Relaxed structures from a DFT study of N on B's site in BN (F-43m)

They can include metastable forms and reference structures, such as a clean host or a free molecule. Learned potentials proposed many of the starting structures, and made any amorphous part.

A periodic cell (B127N129, charge +2), relaxed in HSE06:
256
Lattice="-7.1926 7.1926 7.1926 7.1926 -7.1926 7.1926 7.1926 7.1926 -7.1926" pbc="T T T"
B 7.149 5.375 -5.375
B 5.375 7.149 -5.375
N 4.488 4.488 -4.488
N 8.084 4.511 -4.511
N 6.288 6.288 -4.493
N 4.511 8.085 -4.511
B 3.587 3.587 -3.587
B 7.182 3.594 -3.594
B 5.381 5.381 -3.581
B 3.594 7.182 -3.594
N 4.487 2.69 -2.69
N 8.088 2.702 -2.702
N 2.69 4.487 -2.69
N 6.288 4.493 -2.695
N 4.493 6.289 -2.695
N 2.702 8.088 -2.702
B 3.596 1.791 -1.791
B 7.19 1.799 -1.799
B 10.773 1.811 -1.811
B 1.791 3.596 -1.791
B 5.39 3.591 -1.792
B 8.984 3.601 -1.803
B 3.591 5.39 -1.792
B 7.189 5.393 -1.794
B 1.799 7.19 -1.799
B 5.393 7.189 -1.794
B 3.601 8.985 -1.803
B 1.811 10.773 -1.811
N 0.863 0.863 -0.863
N 4.494 0.896 -0.896
N 8.091 0.9 -0.9
N 11.686 0.904 -0.904
N 2.682 2.682 -0.892
N 6.292 2.696 -0.898
N 9.888 2.7 -0.904
N 0.896 4.494 -0.896
N 4.49 4.49 -0.896
N 8.09 4.496 -0.901
N 2.696 6.292 -0.898
N 6.292 6.292 -0.899
N 0.9 8.091 -0.9
N 4.496 8.09 -0.901
N 2.699 9.888 -0.904
N 0.904 11.686 -0.904
N 0 0 0
B 3.61 0 0
B 7.192 0 0
B 10.775 0 0
B 1.817 1.817 0.043
B 5.398 1.799 0.003
B 8.986 1.799 -0.003
B 0 3.61 0
B 3.598 3.598 0.01
B 7.192 3.596 0
B 1.799 5.398 0.003
B 5.394 5.394 0.003
B 0 7.193 0
B 3.596 7.193 0
B 1.799 8.987 -0.003
B 0 10.775 0
N 0.863 -0.863 0.863
N 4.494 -0.897 0.897
N 8.091 -0.9 0.9
N 11.686 -0.904 0.904
N -0.863 0.863 0.863
N 2.699 0.904 0.904
N 6.294 0.9 0.9
N 9.891 0.896 0.897
N 0.904 2.699 0.904
N 4.497 2.7 0.904
N 8.093 2.696 0.898
N -0.897 4.494 0.897
N 2.699 4.497 0.904
N 6.295 4.496 0.901
N 0.9 6.294 0.9
N 4.496 6.295 0.901
N -0.901 8.091 0.9
N 2.696 8.093 0.898
N 0.896 9.891 0.897
N -0.904 11.686 0.904
B 3.596 -1.792 1.792
B 7.19 -1.799 1.799
B 10.773 -1.811 1.811
B 1.817 0.043 1.817
B 5.398 0.003 1.799
B 8.986 -0.003 1.799
B 0.043 1.817 1.817
B 3.612 1.811 1.811
B 7.195 1.799 1.799
B 10.789 1.791 1.792
B -1.792 3.596 1.792
B 1.811 3.612 1.811
B 5.4 3.601 1.803
B 8.995 3.591 1.792
B 0.003 5.398 1.799
B 3.601 5.4 1.803
B 7.196 5.393 1.794
B -1.799 7.19 1.799
B 1.799 7.195 1.799
B 5.393 7.196 1.794
B -0.003 8.987 1.799
B 3.591 8.995 1.792
B -1.811 10.773 1.811
B 1.791 10.789 1.792
N 4.487 -2.691 2.69
N 8.088 -2.702 2.702
N 2.682 -0.892 2.682
N 6.292 -0.898 2.696
N 9.888 -0.904 2.7
N 0.904 0.904 2.699
N 4.497 0.904 2.7
N 8.093 0.898 2.696
N -0.892 2.682 2.682
N 2.704 2.704 2.704
N 6.297 2.702 2.702
N 9.897 2.69 2.69
N -2.691 4.487 2.69
N 0.904 4.497 2.7
N 4.502 4.502 2.705
N 8.096 4.493 2.695
N -0.898 6.292 2.696
N 2.702 6.297 2.702
N 6.296 6.296 2.699
N -2.703 8.088 2.702
N 0.897 8.093 2.696
N 4.493 8.096 2.695
N -0.904 9.888 2.7
N 2.69 9.898 2.69
B 3.587 -3.587 3.587
B 7.182 -3.594 3.594
B 1.791 -1.792 3.596
B 5.39 -1.792 3.591
B 8.984 -1.803 3.602
B 0 0 3.61
B 3.598 0.01 3.598
B 7.192 0 3.596
B -1.792 1.791 3.596
B 1.811 1.811 3.612
B 5.4 1.802 3.602
B 8.995 1.792 3.591
B -3.588 3.587 3.587
B 0.01 3.598 3.598
B 3.605 3.605 3.605
B 7.202 3.594 3.594
B -1.792 5.39 3.591
B 1.802 5.4 3.602
B 5.401 5.401 3.597
B -3.595 7.182 3.594
B 0 7.193 3.596
B 3.594 7.203 3.594
B -1.803 8.985 3.602
B 1.792 8.995 3.591
N 4.488 -4.489 4.489
N 8.085 -4.511 4.511
N 2.69 -2.691 4.488
N 6.288 -2.695 4.493
N 0.896 -0.897 4.494
N 4.49 -0.896 4.49
N 8.09 -0.901 4.496
N -0.897 0.896 4.494
N 2.699 0.904 4.497
N 6.295 0.9 4.496
N -2.691 2.69 4.488
N 0.904 2.7 4.497
N 4.502 2.705 4.502
N 8.096 2.695 4.493
N -4.489 4.488 4.489
N -0.896 4.49 4.49
N 2.705 4.502 4.502
N 6.3 4.511 4.511
N -2.695 6.289 4.493
N 0.9 6.295 4.496
N 4.511 6.3 4.511
N -4.511 8.085 4.511
N -0.901 8.09 4.496
N 2.695 8.096 4.493
B 7.149 -5.376 5.375
B 5.381 -3.581 5.382
B 3.591 -1.792 5.39
B 7.189 -1.794 5.394
B 1.799 0.003 5.399
B 5.394 0.003 5.394
B 0.003 1.799 5.399
B 3.601 1.802 5.401
B 7.196 1.794 5.394
B -1.792 3.591 5.39
B 1.802 3.601 5.401
B 5.401 3.597 5.401
B -3.581 5.381 5.381
B 0.002 5.394 5.394
B 3.596 5.401 5.401
B 7.235 5.375 5.375
B -5.376 7.149 5.375
B -1.794 7.189 5.394
B 1.794 7.196 5.394
B 5.375 7.236 5.375
N 6.288 -4.493 6.289
N 4.493 -2.695 6.289
N 2.696 -0.898 6.292
N 6.292 -0.899 6.292
N 0.9 0.9 6.294
N 4.496 0.9 6.295
N -0.898 2.696 6.292
N 2.702 2.702 6.297
N 6.296 2.699 6.296
N -2.695 4.493 6.289
N 0.9 4.496 6.295
N 4.511 4.511 6.301
N -4.494 6.288 6.289
N -0.899 6.292 6.292
N 2.699 6.296 6.296
N 6.329 6.329 6.329
B 5.375 -5.376 7.15
B -5.376 5.375 7.15
B 3.594 -3.594 7.183
B 1.799 -1.799 7.19
B 5.393 -1.794 7.189
B 0 0 7.193
B 3.596 0 7.193
B -1.799 1.799 7.19
B 1.799 1.799 7.195
B 5.393 1.794 7.196
B -3.595 3.594 7.183
B 0 3.596 7.193
B 3.594 3.594 7.203
B -1.794 5.393 7.189
B 1.794 5.393 7.196
B 5.375 5.375 7.236
N 4.511 -4.511 8.085
N 2.702 -2.702 8.088
N 0.9 -0.9 8.091
N 4.496 -0.901 8.09
N -0.901 0.9 8.091
N 2.696 0.898 8.093
N -2.703 2.702 8.088
N 0.897 2.696 8.093
N 4.493 2.695 8.097
N -4.511 4.511 8.085
N -0.901 4.496 8.09
N 2.695 4.493 8.097
B 3.601 -1.803 8.985
B 1.799 -0.003 8.987
B -0.003 1.799 8.987
B 3.591 1.792 8.995
B -1.803 3.601 8.985
B 1.792 3.591 8.995
N 2.699 -0.904 9.888
N 0.896 0.896 9.891
N -0.904 2.7 9.888
N 2.69 2.69 9.898
B 1.811 -1.811 10.773
B 0 0 10.775
B -1.811 1.811 10.773
B 1.791 1.791 10.789
N 0.904 -0.904 11.686
N -0.904 0.904 11.686

A periodic cell (B127N129, charge +1, net moment 1 μB), relaxed in HSE06:
256
Lattice="-7.1926 7.1926 7.1926 7.1926 -7.1926 7.1926 7.1926 7.1926 -7.1926" pbc="T T T"
B 5.368 7.216 -5.368
N 4.494 4.493 -4.494
N 6.291 6.302 -4.504
N 4.469 8.097 -4.469
B 3.592 3.592 -3.592
B 7.187 3.599 -3.6
B 5.389 5.393 -3.594
B 3.584 7.192 -3.584
N 2.693 4.487 -2.693
N 6.291 4.496 -2.7
N 4.493 6.29 -2.695
N 2.69 8.089 -2.691
B 7.193 1.799 -1.8
B 10.787 1.803 -1.799
B 1.792 3.591 -1.792
B 5.392 3.594 -1.797
B 8.988 3.599 -1.802
B 3.593 5.39 -1.795
B 7.191 5.395 -1.799
B 1.795 7.189 -1.795
B 5.394 7.19 -1.797
B 3.597 8.986 -1.797
B 1.81 10.771 -1.81
N 8.093 0.9 -0.901
N 11.696 0.901 -0.891
N 2.681 2.677 -0.895
N 6.293 2.697 -0.9
N 9.888 2.7 -0.902
N 0.897 4.491 -0.897
N 4.49 4.489 -0.898
N 8.09 4.496 -0.902
N 2.696 6.29 -0.897
N 6.292 6.292 -0.9
N 0.898 8.089 -0.898
N 4.496 8.089 -0.899
N 2.7 9.884 -0.9
N 0.913 11.671 -0.913
B 7.194 0 0
B 10.788 0.002 0.002
B 1.8 1.795 0.031
B 5.398 1.798 0
B 8.99 1.799 -0.002
B -0.003 3.597 0.002
B 3.593 3.592 0.006
B 7.193 3.596 -0.002
B 1.798 5.394 0.002
B 5.393 5.392 0
B 0 7.191 0
B 3.597 7.19 0
B 1.799 8.985 -0.001
B 0.004 10.776 -0.004
N 8.093 -0.901 0.9
N 11.696 -0.891 0.901
N 2.698 0.898 0.898
N 6.294 0.899 0.899
N 9.89 0.899 0.9
N 0.891 2.689 0.901
N 4.495 2.696 0.9
N 8.092 2.696 0.896
N -0.9 4.495 0.9
N 2.696 4.492 0.901
N 6.293 4.494 0.898
N 0.901 6.292 0.9
N 4.496 6.292 0.9
N -0.899 8.091 0.899
N 2.698 8.09 0.899
N 0.899 9.889 0.897
N -0.899 11.687 0.898
N -1.036 1.035 1.036
B 7.193 -1.8 1.799
B 10.787 -1.799 1.803
B 1.8 0.031 1.795
B 5.398 0 1.798
B 8.99 -0.002 1.799
B -0.023 1.824 1.824
B 3.604 1.804 1.804
B 7.194 1.796 1.796
B 10.776 1.805 1.805
B -1.806 3.609 1.805
B 1.799 3.598 1.803
B 5.397 3.597 1.799
B 8.989 3.595 1.793
B 0.002 5.395 1.799
B 3.598 5.395 1.8
B 7.194 5.393 1.793
B -1.796 7.191 1.796
B 1.8 7.192 1.799
B 5.394 7.193 1.795
B -0.001 8.987 1.798
B 3.595 8.991 1.795
B -1.805 10.781 1.804
B 1.797 10.787 1.792
B -0.031 12.585 1.795
N 2.681 -0.895 2.677
N 6.293 -0.901 2.697
N 9.888 -0.902 2.7
N 0.891 0.901 2.689
N 4.495 0.9 2.696
N 8.092 0.896 2.696
N -0.905 2.723 2.724
N 2.699 2.699 2.699
N 6.295 2.696 2.696
N 9.884 2.699 2.699
N -2.699 4.501 2.699
N 0.902 4.497 2.7
N 4.499 4.498 2.701
N 8.093 4.492 2.691
N -0.897 6.293 2.696
N 2.704 6.295 2.702
N 6.296 6.293 2.696
N -2.696 8.09 2.696
N 0.9 8.092 2.697
N 4.496 8.093 2.697
N -0.9 9.89 2.696
N 2.695 9.893 2.693
N 0.895 11.704 2.677
B 3.592 -3.593 3.592
B 7.187 -3.6 3.599
B 1.792 -1.792 3.592
B 5.392 -1.798 3.594
B 8.988 -1.803 3.599
B -0.003 0.002 3.597
B 3.593 0.005 3.593
B 7.193 -0.002 3.596
B -1.805 1.805 3.609
B 1.799 1.803 3.598
B 5.397 1.798 3.597
B 8.989 1.793 3.596
B -3.594 3.594 3.594
B 0 3.608 3.608
B 3.6 3.6 3.6
B 7.198 3.588 3.588
B -1.793 5.396 3.596
B 1.802 5.397 3.599
B 5.401 5.396 3.595
B -3.588 7.187 3.588
B 0.002 7.192 3.596
B 3.6 7.198 3.599
B -1.799 8.988 3.598
B 1.797 8.993 3.594
N 4.494 -4.494 4.493
N 2.693 -2.693 4.487
N 6.291 -2.7 4.496
N 0.897 -0.897 4.492
N 4.49 -0.898 4.489
N 8.09 -0.902 4.497
N -0.9 0.899 4.495
N 2.696 0.901 4.492
N 6.293 0.898 4.495
N -2.699 2.699 4.501
N 0.902 2.7 4.497
N 4.499 2.701 4.498
N 8.093 2.691 4.492
N -4.489 4.489 4.489
N -0.896 4.502 4.502
N 2.705 4.5 4.5
N 6.301 4.492 4.492
N -2.692 6.292 4.492
N 0.902 6.295 4.497
N 4.515 6.297 4.512
N -4.492 8.084 4.492
N -0.898 8.092 4.495
N 2.7 8.094 4.496
N -2.701 9.886 4.498
N 0.898 9.895 4.489
B 5.389 -3.594 5.394
B 3.593 -1.795 5.39
B 7.191 -1.799 5.395
B 1.798 0.002 5.394
B 5.393 0 5.392
B 0.002 1.799 5.395
B 3.598 1.8 5.395
B 7.194 1.793 5.393
B -1.793 3.595 5.396
B 1.802 3.599 5.397
B 5.401 3.594 5.396
B -3.578 5.382 5.382
B 0.003 5.397 5.397
B 3.601 5.4 5.401
B 7.23 5.357 5.357
B -5.357 7.155 5.357
B -1.793 7.191 5.393
B 1.799 7.194 5.395
B 5.398 7.223 5.392
B -3.595 8.984 5.396
N 6.291 -4.504 6.302
N 4.493 -2.696 6.29
N 2.696 -0.898 6.29
N 6.292 -0.9 6.292
N 0.901 0.9 6.293
N 4.496 0.899 6.292
N -0.897 2.696 6.294
N 2.704 2.702 6.295
N 6.296 2.696 6.294
N -2.692 4.492 6.292
N 0.902 4.496 6.295
N 4.515 4.512 6.297
N -4.478 6.28 6.28
N -0.897 6.295 6.295
N 2.701 6.296 6.296
N 6.376 6.286 6.287
N -6.287 8.009 6.287
N -2.697 8.089 6.294
N -7.064 7.064 7.064
B 5.368 -5.369 7.216
B 3.584 -3.585 7.192
B 1.795 -1.795 7.19
B 5.394 -1.798 7.191
B 0 0 7.191
B 3.597 -0.001 7.19
B -1.796 1.796 7.191
B 1.8 1.799 7.193
B 5.394 1.795 7.193
B -3.588 3.588 7.187
B 0.002 3.596 7.192
B 3.6 3.599 7.198
B -5.357 5.357 7.155
B -1.793 5.393 7.191
B 1.799 5.395 7.194
B 5.398 5.392 7.224
B -3.584 7.188 7.188
N -6.287 6.287 8.009
N 4.469 -4.469 8.098
N 2.691 -2.691 8.089
N 0.898 -0.898 8.09
N 4.496 -0.899 8.089
N -0.899 0.899 8.091
N 2.698 0.899 8.091
N -2.696 2.696 8.09
N 0.9 2.697 8.092
N 4.496 2.697 8.093
N -4.492 4.492 8.084
N -0.898 4.494 8.092
N 2.7 4.496 8.094
N -2.697 6.293 8.09
B 3.597 -1.797 8.986
B 1.799 -0.001 8.986
B -0.001 1.798 8.988
B 3.595 1.795 8.991
B -1.799 3.597 8.988
B 1.797 3.594 8.993
B -3.595 5.396 8.985
N 2.7 -0.9 9.884
N 0.899 0.897 9.889
N -0.9 2.696 9.89
N 2.695 2.693 9.893
N -2.701 4.498 9.886
N 0.898 4.489 9.895
B 1.81 -1.81 10.771
B 0.004 -0.005 10.777
B -1.805 1.804 10.781
B 1.797 1.792 10.787
N 0.913 -0.913 11.671
N -0.899 0.898 11.687
N 0.895 2.677 11.705
B -0.031 1.795 12.585

A periodic cell (B127N129), relaxed in HSE06:
256
Lattice="-7.1926 7.1926 7.1926 7.1926 -7.1926 7.1926 7.1926 7.1926 -7.1926" pbc="T T T"
B 7.165 5.409 -5.404
B 5.389 7.255 -5.39
N 4.495 4.497 -4.496
N 6.291 6.305 -4.501
N 4.457 8.101 -4.457
B 3.595 3.597 -3.595
B 7.19 3.603 -3.602
B 5.393 5.403 -3.6
B 3.585 7.199 -3.585
N 4.494 2.696 -2.697
N 8.091 2.702 -2.703
N 2.694 4.49 -2.694
N 6.292 4.498 -2.701
N 4.492 6.292 -2.694
N 2.686 8.09 -2.686
B 7.194 1.8 -1.8
B 10.793 1.799 -1.789
B 1.792 3.591 -1.792
B 5.394 3.597 -1.8
B 8.99 3.598 -1.8
B 3.594 5.392 -1.797
B 7.192 5.396 -1.8
B 1.794 7.191 -1.794
B 5.394 7.192 -1.8
B 3.595 8.988 -1.796
B 1.806 10.773 -1.807
N 4.496 0.898 -0.9
N 8.092 0.9 -0.9
N 11.694 0.901 -0.887
N 2.68 2.677 -0.898
N 6.293 2.697 -0.901
N 9.887 2.7 -0.9
N 0.897 4.493 -0.898
N 4.49 4.489 -0.899
N 8.09 4.497 -0.901
N 2.696 6.291 -0.897
N 6.292 6.292 -0.9
N 0.896 8.09 -0.896
N 4.496 8.089 -0.898
N 2.7 9.883 -0.898
N 0.912 11.665 -0.912
B 7.194 0 0
B 10.795 0.004 0.004
B 1.784 1.789 0.028
B 5.396 1.798 -0.001
B 8.993 1.798 0
B -0.005 3.59 0.004
B 3.59 3.59 0.003
B 7.193 3.596 -0.002
B 1.797 5.392 0.001
B 5.392 5.392 -0.001
B -0.001 7.191 0
B 3.596 7.19 0
B 1.799 8.987 0
B 0.005 10.781 -0.005
N 4.496 -0.9 0.899
N 8.092 -0.9 0.9
N 11.694 -0.887 0.901
N 2.693 0.897 0.897
N 6.293 0.898 0.898
N 9.889 0.901 0.901
N 0.887 2.691 0.901
N 4.493 2.695 0.899
N 8.09 2.696 0.897
N -0.901 4.496 0.901
N 2.695 4.492 0.9
N 6.292 4.494 0.898
N 0.9 6.293 0.9
N 4.495 6.292 0.899
N -0.898 8.092 0.898
N 2.698 8.09 0.901
N 0.9 9.888 0.899
N -0.897 11.692 0.897
N -1.031 1.031 1.031
B 7.194 -1.8 1.8
B 10.793 -1.79 1.799
B 1.784 0.028 1.789
B 5.396 -0.001 1.798
B 8.993 0 1.799
B -0.063 1.803 1.803
B 3.595 1.801 1.801
B 7.194 1.795 1.795
B 10.781 1.809 1.809
B -1.809 3.604 1.809
B 1.789 3.592 1.799
B 5.394 3.595 1.797
B 8.988 3.597 1.795
B 0 5.392 1.799
B 3.596 5.393 1.799
B 7.192 5.393 1.794
B -1.795 7.191 1.795
B 1.8 7.191 1.8
B 5.394 7.192 1.797
B 0 8.989 1.798
B 3.597 8.989 1.798
B -1.801 10.789 1.801
B 1.8 10.787 1.794
N 4.494 -2.697 2.697
N 8.091 -2.703 2.702
N 2.68 -0.898 2.677
N 6.293 -0.901 2.698
N 9.887 -0.9 2.7
N 0.887 0.901 2.691
N 4.493 0.898 2.695
N 8.09 0.897 2.697
N -0.908 2.735 2.735
N 2.695 2.697 2.697
N 6.293 2.692 2.692
N 9.879 2.702 2.703
N -2.703 4.506 2.703
N 0.9 4.498 2.7
N 4.496 4.496 2.698
N 8.09 4.492 2.691
N -0.897 6.295 2.697
N 2.703 6.294 2.702
N 6.294 6.293 2.696
N -2.692 8.092 2.692
N 0.901 8.092 2.698
N 4.497 8.091 2.7
N -0.899 9.892 2.695
N 2.697 9.891 2.697
N 0.897 11.705 2.677
B 3.595 -3.596 3.597
B 7.19 -3.602 3.603
B 1.792 -1.793 3.591
B 5.394 -1.8 3.597
B 8.99 -1.8 3.598
B -0.005 0.004 3.59
B 3.59 0.003 3.59
B 7.193 -0.002 3.596
B -1.809 1.809 3.604
B 1.789 1.799 3.592
B 5.394 1.797 3.596
B 8.988 1.795 3.597
B -3.597 3.597 3.597
B -0.007 3.608 3.608
B 3.595 3.597 3.597
B 7.195 3.585 3.585
B -1.795 5.397 3.597
B 1.8 5.395 3.598
B 5.399 5.393 3.595
B -3.585 7.19 3.585
B 0.002 7.192 3.596
B 3.602 7.195 3.603
B -1.797 8.991 3.595
B 1.799 8.991 3.597
N 4.495 -4.496 4.497
N 2.694 -2.694 4.49
N 6.292 -2.701 4.498
N 0.897 -0.898 4.493
N 4.49 -0.899 4.49
N 8.09 -0.901 4.497
N -0.901 0.901 4.496
N 2.695 0.9 4.492
N 6.292 0.897 4.494
N -2.703 2.702 4.506
N 0.9 2.7 4.498
N 4.496 2.698 4.496
N 8.09 2.69 4.492
N -4.492 4.492 4.492
N -0.898 4.506 4.507
N 2.703 4.498 4.498
N 6.299 4.48 4.48
N -2.691 6.294 4.492
N 0.901 6.295 4.497
N 4.515 6.295 4.512
N -4.48 8.086 4.48
N -0.898 8.093 4.494
N 2.701 8.093 4.498
B 7.165 -5.404 5.409
B 5.393 -3.601 5.403
B 3.594 -1.798 5.393
B 7.192 -1.801 5.396
B 1.797 0.001 5.392
B 5.392 -0.001 5.393
B 0 1.798 5.393
B 3.596 1.799 5.393
B 7.192 1.794 5.393
B -1.795 3.597 5.397
B 1.8 3.598 5.395
B 5.399 3.595 5.393
B -3.581 5.386 5.386
B 0.001 5.398 5.398
B 3.602 5.4 5.4
B 7.218 5.352 5.352
B -5.352 7.167 5.352
B -1.794 7.193 5.393
B 1.8 7.193 5.396
B 5.404 7.22 5.409
B -3.595 8.986 5.393
N 6.291 -4.502 6.305
N 4.492 -2.695 6.293
N 2.696 -0.897 6.291
N 6.292 -0.9 6.292
N 0.9 0.9 6.293
N 4.495 0.899 6.292
N -0.897 2.696 6.295
N 2.703 2.702 6.294
N 6.294 2.696 6.293
N -2.691 4.492 6.295
N 0.901 4.497 6.295
N 4.515 4.512 6.295
N -4.472 6.28 6.28
N -0.898 6.296 6.296
N 2.699 6.295 6.295
N 6.376 6.27 6.27
N -6.27 8.009 6.27
N -6.925 6.924 6.925
B 3.585 -3.585 7.2
B 1.794 -1.795 7.191
B 5.394 -1.8 7.193
B -0.001 0 7.191
B 3.596 -0.001 7.191
B -1.795 1.795 7.192
B 1.8 1.8 7.192
B 5.394 1.797 7.192
B -3.585 3.585 7.19
B 0.002 3.596 7.192
B 3.602 3.603 7.195
B -5.352 5.352 7.167
B -1.794 5.393 7.193
B 1.8 5.396 7.193
B 5.404 5.409 7.22
B -3.589 7.187 7.188
B 5.389 -5.39 7.255
N -6.27 6.27 8.009
N 4.457 -4.457 8.101
N 2.686 -2.686 8.09
N 0.896 -0.897 8.09
N 4.496 -0.898 8.09
N -0.898 0.898 8.092
N 2.698 0.9 8.09
N -2.692 2.692 8.093
N 0.901 2.697 8.092
N 4.497 2.7 8.091
N -4.48 4.48 8.086
N -0.898 4.494 8.093
N 2.701 4.498 8.093
B 3.595 -1.796 8.988
B 1.799 0 8.987
B 0 1.798 8.99
B 3.597 1.798 8.989
B -1.797 3.595 8.991
B 1.8 3.597 8.991
B -3.595 5.393 8.986
N 2.7 -0.898 9.883
N 0.9 0.898 9.889
N -0.899 2.695 9.892
N 2.697 2.696 9.891
B 1.806 -1.807 10.773
B 0.005 -0.005 10.781
B -1.801 1.801 10.79
B 1.8 1.793 10.787
N 0.912 -0.912 11.665
N -0.897 0.897 11.692
N 0.897 2.677 11.705
